Relaxed surfaces of TaB2 (P6/mmm)

Miller indices refer to the conventional cell with roughly a = 3.1 Å, c = 3.2 Å. A slab's termination, or an adsorbate's site, needn't be the most stable one. Unless it was free, the lattice is the bulk crystal's, which may come from another functional.

A (0001) slab (6 B and 3 Ta atoms), relaxed in RPBE with the first 5 atoms held:
9
Lattice="3.1146 0 0 -1.5573 2.6973 0 0 0 23.2493" pbc="T T F"
B 1.557 0.899 6.239
B 0 1.798 6.239
Ta 0 0 7.9
B 1.557 0.899 9.54
B 0 1.798 9.54
Ta 0 0 11.213
B 1.557 0.899 12.89
B 0 1.798 12.89
Ta 0 0 14.411

A (0001) slab with O added as an adsorbate (24 B, 1 O and 12 Ta atoms), relaxed in RPBE with the first 20 atoms held:
37
Lattice="6.2292 0 0 -3.1146 5.3947 0 0 0 23.2493" pbc="T T F"
B 1.557 0.899 6.239
B 4.672 0.899 6.239
B 0 1.798 6.239
B 3.115 1.798 6.239
B 0 3.596 6.239
B 3.115 3.596 6.239
B -1.557 4.496 6.239
B 1.557 4.496 6.239
Ta 0 0 7.9
Ta 3.115 0 7.9
Ta -1.557 2.697 7.9
Ta 1.557 2.697 7.9
B 1.557 0.899 9.54
B 4.672 0.899 9.54
B 0 1.798 9.54
B 3.115 1.798 9.54
B 0 3.596 9.54
B 3.115 3.596 9.54
B -1.557 4.496 9.54
B 1.557 4.496 9.54
Ta 3.117 0.001 11.211
Ta 6.227 0.001 11.211
Ta 1.557 2.697 11.214
Ta 4.672 2.695 11.211
B -1.557 4.496 12.85
B 1.557 0.894 12.898
B 4.672 0.899 12.863
B -0.008 1.793 12.907
B 3.123 1.793 12.907
B -0.005 3.599 12.898
B 3.119 3.599 12.898
B 1.557 4.505 12.907
Ta 1.557 2.697 14.38
Ta -1.557 2.734 14.467
Ta -3.083 5.376 14.467
Ta -0.032 5.376 14.467
O -1.557 4.496 15.647

A (0001) slab with O added as an adsorbate (24 B, 1 O and 12 Ta atoms), relaxed in RPBE with the first 20 atoms held:
37
Lattice="6.2292 0 0 -3.1146 5.3947 0 0 0 23.2493" pbc="T T F"
B 1.557 0.899 6.239
B 4.672 0.899 6.239
B 0 1.798 6.239
B 3.115 1.798 6.239
B 0 3.596 6.239
B 3.115 3.596 6.239
B -1.557 4.496 6.239
B 1.557 4.496 6.239
Ta 0 0 7.9
Ta 3.115 0 7.9
Ta -1.557 2.697 7.9
Ta 1.557 2.697 7.9
B 1.557 0.899 9.54
B 4.672 0.899 9.54
B 0 1.798 9.54
B 3.115 1.798 9.54
B 0 3.596 9.54
B 3.115 3.596 9.54
B -1.557 4.496 9.54
B 1.557 4.496 9.54
Ta -1.561 2.704 11.21
Ta 1.563 2.701 11.217
Ta -3.111 5.388 11.21
Ta -0.006 5.391 11.217
B 1.555 0.893 12.89
B 4.676 0.901 12.875
B -0.004 1.796 12.875
B 3.117 1.804 12.89
B -0.006 3.597 12.89
B 3.113 3.596 12.894
B -1.556 4.496 12.894
B 1.564 4.495 12.89
Ta 3.158 0.025 14.386
Ta 1.514 2.672 14.386
Ta -1.577 2.731 14.503
Ta -3.095 5.361 14.503
O -2.336 4.046 15.805
